Relaxed structures from a DFT study of Os on Ru's site in Ru (P63/mmc)

They can include metastable forms and reference structures, such as a clean host or a free molecule. Learned potentials proposed many of the starting structures, and made any amorphous part.

A periodic cell (OsRu215), relaxed in r2SCAN:
216
Lattice="12.1703 -7.0265 0 0 -14.0531 0 0 0 -17.0541" pbc="T T T"
Ru 9.465 -19.515 -15.988
Ru 8.114 -17.176 -15.988
Ru 10.815 -17.177 -15.988
Ru 4.056 -14.834 -15.988
Ru 6.761 -14.834 -15.988
Ru 9.464 -14.832 -15.988
Os 0 -12.492 -15.988
Ru 2.705 -12.489 -15.988
Ru 5.412 -12.492 -15.988
Ru 8.114 -12.492 -15.988
Ru 10.819 -12.492 -15.988
Ru 1.355 -10.151 -15.988
Ru 9.465 -10.152 -15.988
Ru 4.056 -10.15 -15.988
Ru 6.761 -10.149 -15.988
Ru 0 -7.808 -15.988
Ru 2.706 -7.805 -15.988
Ru 5.41 -7.808 -15.988
Ru 8.114 -7.807 -15.988
Ru 10.821 -7.809 -15.988
Ru 1.352 -5.466 -15.988
Ru 4.057 -5.465 -15.988
Ru 6.759 -5.465 -15.988
Ru 0 -3.122 -15.988
Ru 2.706 -3.125 -15.988
Ru 5.409 -3.122 -15.988
Ru 1.35 -0.783 -15.988
Ru 9.464 -17.955 -13.854
Ru 5.408 -15.614 -13.856
Ru 8.113 -15.614 -13.857
Ru 10.818 -15.615 -13.856
Ru 1.354 -13.273 -13.857
Ru 4.057 -13.272 -13.856
Ru 6.762 -13.273 -13.856
Ru 9.466 -13.272 -13.856
Ru 0 -10.928 -13.857
Ru 2.707 -10.929 -13.854
Ru 5.409 -10.93 -13.857
Ru 8.113 -10.931 -13.856
Ru 10.818 -10.931 -13.857
Ru 1.353 -8.588 -13.856
Ru 4.057 -8.588 -13.857
Ru 6.762 -8.587 -13.856
Ru 9.466 -8.588 -13.856
Ru 0 -6.247 -13.856
Ru 2.705 -6.245 -13.856
Ru 5.408 -6.246 -13.856
Ru 8.114 -6.245 -13.856
Ru 10.816 -6.247 -13.857
Ru 1.352 -3.904 -13.857
Ru 4.057 -3.904 -13.856
Ru 6.761 -3.903 -13.857
Ru 0 -1.564 -13.854
Ru 2.704 -1.562 -13.856
Ru 8.113 -17.176 -11.724
Ru 10.817 -17.176 -11.723
Ru 4.057 -14.834 -11.724
Ru 6.761 -14.834 -11.725
Ru 9.466 -14.834 -11.724
Ru 0 -12.492 -11.725
Ru 2.705 -12.491 -11.723
Ru 5.409 -12.492 -11.724
Ru 8.114 -12.492 -11.725
Ru 10.818 -12.492 -11.725
Ru 1.353 -10.149 -11.723
Ru 4.057 -10.149 -11.724
Ru 6.761 -10.149 -11.725
Ru 9.466 -10.15 -11.724
Ru 0 -7.808 -11.724
Ru 2.705 -7.807 -11.724
Ru 5.409 -7.807 -11.725
Ru 8.114 -7.807 -11.724
Ru 10.819 -7.808 -11.723
Ru 1.352 -5.465 -11.725
Ru 4.057 -5.465 -11.725
Ru 6.761 -5.465 -11.724
Ru 9.465 -5.464 -11.723
Ru 0 -3.123 -11.724
Ru 2.705 -3.123 -11.724
Ru 5.409 -3.123 -11.725
Ru 1.352 -0.782 -11.723
Ru 9.466 -17.957 -9.592
Ru 5.409 -15.614 -9.593
Ru 8.113 -15.614 -9.593
Ru 10.818 -15.614 -9.593
Ru 1.352 -13.272 -9.593
Ru 4.057 -13.272 -9.593
Ru 6.761 -13.272 -9.593
Ru 9.466 -13.272 -9.593
Ru 0 -10.93 -9.593
Ru 2.705 -10.93 -9.592
Ru 5.409 -10.93 -9.593
Ru 8.114 -10.93 -9.593
Ru 10.818 -10.93 -9.593
Ru 1.352 -8.588 -9.593
Ru 4.057 -8.588 -9.593
Ru 6.761 -8.588 -9.593
Ru 9.466 -8.588 -9.593
Ru 0 -6.246 -9.593
Ru 2.705 -6.246 -9.593
Ru 5.409 -6.246 -9.593
Ru 8.113 -6.246 -9.593
Ru 10.818 -6.246 -9.593
Ru 1.352 -3.904 -9.593
Ru 4.057 -3.904 -9.593
Ru 6.761 -3.904 -9.593
Ru 0 -1.562 -9.592
Ru 2.705 -1.562 -9.593
Ru 8.113 -17.176 -7.461
Ru 10.818 -17.176 -7.461
Ru 4.057 -14.834 -7.461
Ru 6.761 -14.834 -7.461
Ru 9.466 -14.834 -7.461
Ru 0 -12.492 -7.461
Ru 2.705 -12.491 -7.461
Ru 5.409 -12.492 -7.461
Ru 8.114 -12.492 -7.461
Ru 10.818 -12.492 -7.461
Ru 1.353 -10.149 -7.461
Ru 4.057 -10.149 -7.461
Ru 6.761 -10.149 -7.461
Ru 9.466 -10.15 -7.461
Ru 0 -7.807 -7.461
Ru 2.705 -7.807 -7.461
Ru 5.409 -7.807 -7.461
Ru 8.113 -7.807 -7.461
Ru 10.818 -7.808 -7.461
Ru 1.352 -5.465 -7.461
Ru 4.057 -5.465 -7.461
Ru 6.761 -5.465 -7.461
Ru 9.465 -5.465 -7.461
Ru 0 -3.123 -7.461
Ru 2.705 -3.123 -7.461
Ru 5.409 -3.123 -7.461
Ru 1.352 -0.781 -7.461
Ru 9.466 -17.957 -5.33
Ru 5.409 -15.614 -5.329
Ru 8.113 -15.614 -5.33
Ru 10.818 -15.614 -5.33
Ru 1.352 -13.272 -5.33
Ru 4.057 -13.272 -5.33
Ru 6.761 -13.272 -5.329
Ru 9.466 -13.272 -5.329
Ru 0 -10.93 -5.33
Ru 2.705 -10.93 -5.33
Ru 5.409 -10.93 -5.33
Ru 8.114 -10.93 -5.329
Ru 10.818 -10.93 -5.33
Ru 1.352 -8.588 -5.33
Ru 4.057 -8.588 -5.33
Ru 6.761 -8.588 -5.329
Ru 9.466 -8.588 -5.33
Ru 0 -6.246 -5.329
Ru 2.705 -6.246 -5.329
Ru 5.409 -6.246 -5.329
Ru 8.113 -6.246 -5.33
Ru 10.818 -6.246 -5.33
Ru 1.352 -3.904 -5.33
Ru 4.057 -3.904 -5.329
Ru 6.761 -3.904 -5.33
Ru 0 -1.562 -5.33
Ru 2.705 -1.562 -5.33
Ru 8.113 -17.176 -3.198
Ru 10.817 -17.176 -3.199
Ru 4.057 -14.834 -3.198
Ru 6.761 -14.834 -3.198
Ru 9.466 -14.834 -3.198
Ru 0 -12.492 -3.198
Ru 2.705 -12.491 -3.199
Ru 5.409 -12.492 -3.198
Ru 8.114 -12.492 -3.198
Ru 10.818 -12.492 -3.198
Ru 1.353 -10.149 -3.199
Ru 4.057 -10.149 -3.198
Ru 6.761 -10.149 -3.198
Ru 9.466 -10.15 -3.198
Ru 0 -7.808 -3.198
Ru 2.705 -7.807 -3.198
Ru 5.409 -7.807 -3.198
Ru 8.114 -7.807 -3.198
Ru 10.819 -7.808 -3.199
Ru 1.352 -5.465 -3.198
Ru 4.057 -5.465 -3.198
Ru 6.761 -5.465 -3.198
Ru 9.465 -5.464 -3.199
Ru 0 -3.123 -3.198
Ru 2.705 -3.123 -3.198
Ru 5.409 -3.123 -3.198
Ru 1.352 -0.782 -3.199
Ru 9.464 -17.955 -1.069
Ru 5.408 -15.614 -1.066
Ru 8.113 -15.614 -1.066
Ru 10.818 -15.615 -1.066
Ru 1.354 -13.273 -1.065
Ru 4.057 -13.272 -1.066
Ru 6.762 -13.273 -1.066
Ru 9.466 -13.272 -1.066
Ru 0 -10.928 -1.065
Ru 2.707 -10.929 -1.069
Ru 5.409 -10.93 -1.066
Ru 8.113 -10.931 -1.066
Ru 10.818 -10.931 -1.066
Ru 1.353 -8.588 -1.066
Ru 4.057 -8.588 -1.066
Ru 6.762 -8.587 -1.066
Ru 9.466 -8.588 -1.066
Ru 0 -6.247 -1.066
Ru 2.705 -6.245 -1.066
Ru 5.408 -6.246 -1.066
Ru 8.114 -6.245 -1.066
Ru 10.816 -6.247 -1.065
Ru 1.352 -3.904 -1.066
Ru 4.057 -3.904 -1.066
Ru 6.761 -3.903 -1.066
Ru 0 -1.564 -1.069
Ru 2.704 -1.562 -1.066
